Relaxed structures: R-3 MgPSe3(0001) on P3121 GeO2(10-10)

3 cells of MgPSe3(0001) on 4 of GeO2(10-10), with [1-100] along [0001]; the film is strained by +2.8% and +2.1% in the plane and −1.2% along its normal. The learned potential PET-MAD placed the film on the substrate, for up to three pairs of terminations. DFT then relaxed up to 6 Å on each side of the interface, with the rest of the substrate held and the rest of the film rigid, and the same atoms of each slab alone.

The strained slab of R-3 MgPSe3(0001) alone (18 Mg, 18 P and 54 Se atoms), relaxed in r2SCAN+rVV10:
90
Lattice="0 11.3015 0 -9.855 -5.6507 0 0 0 30.24" pbc="T T F"
Se -9.21 -2.727 6.811
Se -6.004 -0.899 6.811
Se -9.303 1.071 6.811
Se -2.733 1.071 6.811
Se -5.925 2.924 6.811
Se -9.289 4.751 6.811
Se -2.719 4.752 6.811
Se -6.018 6.722 6.811
Se -2.639 8.575 6.811
P -7.08 -2.736 7.391
P -3.795 2.915 7.391
P -0.51 8.566 7.391
Mg -3.794 -0.847 8.51
Mg -7.078 1.034 8.488
Mg -0.508 1.034 8.488
Mg -7.079 4.804 8.51
Mg -0.509 4.804 8.51
Mg -3.793 6.685 8.488
P -7.078 -2.733 9.6
P -3.793 2.918 9.6
P -0.508 8.569 9.6
Se -8.158 -4.565 10.184
Se -4.948 -2.746 10.181
Se -8.132 -0.884 10.18
Se -1.562 -0.884 10.18
Se -4.873 1.086 10.184
Se -8.233 2.905 10.181
Se -1.663 2.905 10.181
Se -4.846 4.767 10.18
Se -1.588 6.736 10.184
Se -9.32 -2.696 13.43
Se -5.94 -0.839 13.431
Se -9.301 0.986 13.43
Se -2.731 0.986 13.43
Se -6.035 2.955 13.43
Se -9.225 4.812 13.431
Se -2.655 4.812 13.431
Se -6.016 6.637 13.43
Se -2.75 8.605 13.43
P -3.808 -0.849 14.012
P -7.093 4.801 14.012
P -0.523 4.801 14.012
Mg -7.093 -2.735 15.105
Mg -7.094 1.034 15.128
Mg -0.524 1.034 15.128
Mg -3.808 2.916 15.105
Mg -3.809 6.685 15.128
Mg -0.523 8.567 15.105
P -3.808 -0.849 16.224
P -7.093 4.802 16.224
P -0.523 4.802 16.224
Se -8.154 -4.653 16.803
Se -4.882 -2.687 16.804
Se -8.245 -0.861 16.803
Se -1.675 -0.861 16.803
Se -4.869 0.998 16.803
Se -8.167 2.964 16.804
Se -1.597 2.964 16.804
Se -4.96 4.79 16.803
Se -1.584 6.649 16.803
Se -9.312 -2.78 20.057
Se -6.047 -0.81 20.052
Se -9.235 1.054 20.054
Se -2.665 1.054 20.054
Se -6.027 2.87 20.057
Se -9.332 4.841 20.052
Se -2.762 4.841 20.052
Se -5.95 6.705 20.054
Se -2.741 8.521 20.057
P -7.104 1.035 20.638
P -0.534 1.035 20.638
P -3.819 6.686 20.638
Mg -7.103 -2.728 21.749
Mg -3.817 -0.848 21.726
Mg -3.818 2.923 21.749
Mg -7.102 4.803 21.726
Mg -0.532 4.803 21.726
Mg -0.533 8.574 21.749
P -7.102 1.031 22.847
P -0.532 1.031 22.847
P -3.817 6.682 22.847
Se -8.257 -4.625 23.426
Se -4.88 -2.774 23.423
Se -8.176 -0.804 23.429
Se -1.606 -0.804 23.429
Se -4.972 1.026 23.426
Se -8.165 2.877 23.423
Se -1.595 2.877 23.423
Se -4.891 4.846 23.429
Se -1.687 6.676 23.426

The interface (60 Ge, 18 Mg, 120 O, 18 P and 54 Se atoms), relaxed in r2SCAN+rVV10:
270
Lattice="0 11.3015 0 -9.855 -5.6507 0 0 0 53.76" pbc="T T F"
O -8.572 -3.895 7.18
O -8.572 1.756 7.18
O -3.645 1.756 7.18
O -3.645 7.406 7.18
O -7.975 -1.209 7.584
O -3.048 -1.209 7.584
O -7.975 4.442 7.584
O -3.048 4.441 7.584
Ge -8.735 0.377 8.061
Ge -3.807 0.377 8.061
Ge -8.735 6.028 8.061
Ge -3.807 6.028 8.061
Ge -6.495 -1.569 8.321
Ge -6.495 4.082 8.321
Ge -1.567 4.082 8.321
Ge -1.567 9.733 8.321
O -5.455 -0.241 8.434
O -0.527 -0.241 8.434
O -5.455 5.41 8.434
O -0.527 5.41 8.434
O -6.064 -3.065 9.014
O -6.064 2.586 9.014
O -1.136 2.586 9.014
O -1.136 8.236 9.014
O -8.028 0.457 9.737
O -3.101 0.457 9.737
O -8.028 6.108 9.737
O -3.101 6.108 9.737
Ge -7.145 -3.789 10.231
Ge -7.145 1.862 10.231
Ge -2.217 1.862 10.231
Ge -2.217 7.513 10.231
O -8.128 -2.382 10.596
O -8.128 3.269 10.596
O -3.201 3.269 10.596
O -3.201 8.92 10.596
O -6.102 1.383 11.541
O -1.175 1.383 11.541
O -6.102 7.033 11.541
O -1.175 7.033 11.541
O -5.481 -1.386 11.899
O -5.481 4.265 11.899
O -0.553 4.265 11.899
O -0.553 9.915 11.899
Ge -8.756 -1.884 12.147
Ge -3.828 -1.884 12.147
Ge -8.756 3.767 12.147
Ge -3.828 3.767 12.147
Ge -6.291 0 12.597
Ge -1.364 0 12.597
Ge -6.291 5.651 12.597
Ge -1.364 5.651 12.597
O -7.95 -0.488 12.831
O -3.022 -0.488 12.831
O -7.95 5.162 12.831
O -3.022 5.162 12.831
O -8.559 -3.279 13.183
O -8.559 2.372 13.183
O -3.632 2.372 13.183
O -3.632 8.023 13.183
O -5.665 0.488 14.15
O -0.737 0.488 14.15
O -5.665 6.139 14.15
O -0.737 6.139 14.15
Ge -9.591 -3.767 14.502
Ge -9.591 1.884 14.502
Ge -4.664 1.884 14.502
Ge -4.664 7.534 14.502
O -5.665 -2.372 14.854
O -5.665 3.279 14.854
O -0.737 3.279 14.854
O -0.737 8.93 14.854
O -8.559 -4.255 15.822
O -8.559 1.395 15.822
O -3.632 1.395 15.822
O -3.632 7.046 15.822
O -7.95 -1.395 16.173
O -3.022 -1.395 16.173
O -7.95 4.255 16.173
O -3.022 4.255 16.173
Ge -6.291 -1.884 16.407
Ge -6.291 3.767 16.407
Ge -1.364 3.767 16.407
Ge -1.364 9.418 16.407
Ge -8.755 0 16.864
Ge -3.827 0 16.864
Ge -8.755 5.651 16.864
Ge -3.827 5.651 16.864
O -5.486 -0.488 17.098
O -5.486 5.163 17.098
O -0.559 5.162 17.098
O -0.559 10.813 17.098
O -6.095 -3.279 17.45
O -6.095 2.372 17.45
O -1.168 2.372 17.45
O -1.168 8.023 17.45
O -8.129 0.488 18.418
O -3.201 0.488 18.418
O -8.129 6.139 18.418
O -3.201 6.139 18.418
Ge -7.128 -3.767 18.77
Ge -7.128 1.884 18.77
Ge -2.2 1.884 18.77
Ge -2.2 7.534 18.77
O -8.129 -2.372 19.121
O -8.129 3.279 19.121
O -3.201 3.279 19.121
O -3.201 8.93 19.121
O -6.095 1.395 20.089
O -1.168 1.395 20.089
O -6.095 7.046 20.089
O -1.168 7.046 20.089
O -5.486 -1.395 20.441
O -5.486 4.255 20.441
O -0.559 4.255 20.441
O -0.559 9.906 20.441
Ge -8.755 -1.884 20.675
Ge -3.827 -1.884 20.675
Ge -8.755 3.767 20.675
Ge -3.827 3.767 20.675
Ge -6.291 0 21.131
Ge -1.364 0 21.131
Ge -6.291 5.651 21.131
Ge -1.364 5.651 21.131
O -7.95 -0.488 21.366
O -3.022 -0.488 21.366
O -7.95 5.162 21.366
O -3.022 5.162 21.366
O -8.559 -3.279 21.718
O -8.559 2.372 21.718
O -3.632 2.372 21.718
O -3.632 8.023 21.718
O -5.677 0.513 22.682
O -0.756 0.52 22.682
O -5.676 6.166 22.681
O -0.747 6.161 22.683
Ge -9.664 -3.703 23.006
Ge -9.654 1.937 23.013
Ge -4.727 1.938 23.013
Ge -4.733 7.595 23.014
O -0.843 3.373 23.138
O -0.851 8.999 23.138
O -5.782 -2.295 23.169
O -5.77 3.351 23.172
O -8.818 -4.086 24.461
O -8.088 -1.196 24.529
O -3.18 -1.225 24.483
O -3.901 1.543 24.48
O -8.833 1.562 24.487
O -8.085 4.441 24.496
O -3.165 4.447 24.511
O -3.922 7.2 24.489
Ge -1.527 3.866 24.65
Ge -1.548 9.484 24.644
Ge -6.458 -1.801 24.685
Ge -6.46 3.835 24.684
O -0.745 10.749 25.533
O -5.649 -0.55 25.591
O -5.654 5.078 25.602
O -0.733 5.11 25.574
O -6.505 -3.241 25.717
O -6.508 2.397 25.719
O -1.536 2.404 25.653
O -1.571 8.042 25.675
Ge -8.164 -3.688 26.037
Ge -3.996 -0.851 26.017
Ge -8.947 -0.848 26.045
Ge -3.178 1.945 26.025
Ge -8.959 4.801 25.998
Ge -4.003 4.785 26.043
Ge -3.222 7.601 26.045
Ge -8.165 1.961 26.061
O -8.873 -2.361 26.935
O -3.314 0.465 26.928
O -8.878 3.309 26.923
O -3.881 3.272 26.928
O -8.344 6.133 26.928
O -3.902 8.952 26.929
O -8.333 0.489 26.976
O -3.385 6.129 26.964
Se -4.613 0.469 29.947
Se -1.221 2.298 29.924
Se -1.331 6.132 29.932
Se -1.2 9.933 29.919
Se -7.777 -1.383 29.971
Se -7.788 2.302 29.962
Se -4.527 4.284 29.972
Se -7.858 6.133 30.029
Se -4.544 7.946 29.979
P -0.151 0.469 30.536
P -3.457 6.12 30.545
P -6.73 0.463 30.555
Mg -3.444 -1.424 31.617
Mg -3.444 2.351 31.639
Mg -0.159 4.239 31.614
Mg -0.16 8 31.635
Mg -6.734 -3.296 31.714
Mg -6.733 4.232 31.677
P -6.728 0.468 32.766
P -0.177 0.468 32.751
P -3.434 6.116 32.758
Se -2.308 0.449 33.321
Se -8.862 0.454 33.336
Se -8.962 4.282 33.343
Se -2.352 4.28 33.327
Se -2.378 7.966 33.33
Se -8.992 -3.332 33.351
Se -5.642 -1.359 33.356
Se -5.668 2.312 33.35
Se -5.555 6.098 33.372
Se -7.797 -1.463 36.635
Se -4.493 0.505 36.635
Se -7.873 2.363 36.636
Se -1.304 2.363 36.636
Se -4.512 4.188 36.635
Se -7.778 6.156 36.635
Se -1.208 6.156 36.635
Se -4.588 8.013 36.636
Se -1.227 9.838 36.635
P -6.72 -3.299 37.216
P -3.435 2.352 37.216
P -0.15 8.002 37.216
Mg -3.434 -1.416 38.333
Mg -6.72 0.466 38.309
Mg -0.15 0.466 38.309
Mg -6.719 4.235 38.333
Mg -0.149 4.235 38.333
Mg -3.435 6.117 38.309
P -6.72 -3.298 39.428
P -3.435 2.353 39.428
P -0.15 8.003 39.428
Se -8.853 -3.31 40.008
Se -5.659 -1.452 40.008
Se -8.931 0.514 40.008
Se -2.361 0.514 40.008
Se -5.568 2.34 40.008
Se -8.944 4.199 40.008
Se -2.374 4.199 40.008
Se -5.646 6.165 40.008
Se -2.283 7.991 40.008
Se -7.863 -1.395 43.259
Se -4.502 0.421 43.262
Se -7.766 2.391 43.257
Se -1.196 2.391 43.257
Se -4.578 4.255 43.259
Se -7.787 6.072 43.262
Se -1.217 6.072 43.262
Se -4.481 8.042 43.257
Se -1.293 9.906 43.259
P -3.424 -1.415 43.843
P -6.709 4.236 43.843
P -0.139 4.236 43.843
Mg -6.711 -3.297 44.931
Mg -3.426 2.353 44.931
Mg -0.141 8.004 44.931
Mg -6.71 0.473 44.954
Mg -0.14 0.473 44.954
Mg -3.425 6.124 44.954
P -3.426 -1.418 46.052
P -6.711 4.232 46.052
P -0.141 4.232 46.052
Se -8.922 -3.254 46.634
Se -5.556 -1.424 46.631
Se -8.934 0.428 46.628
Se -2.364 0.428 46.628
Se -5.637 2.397 46.634
Se -8.841 4.227 46.631
Se -2.272 4.227 46.631
Se -5.649 6.078 46.628
Se -2.352 8.047 46.634
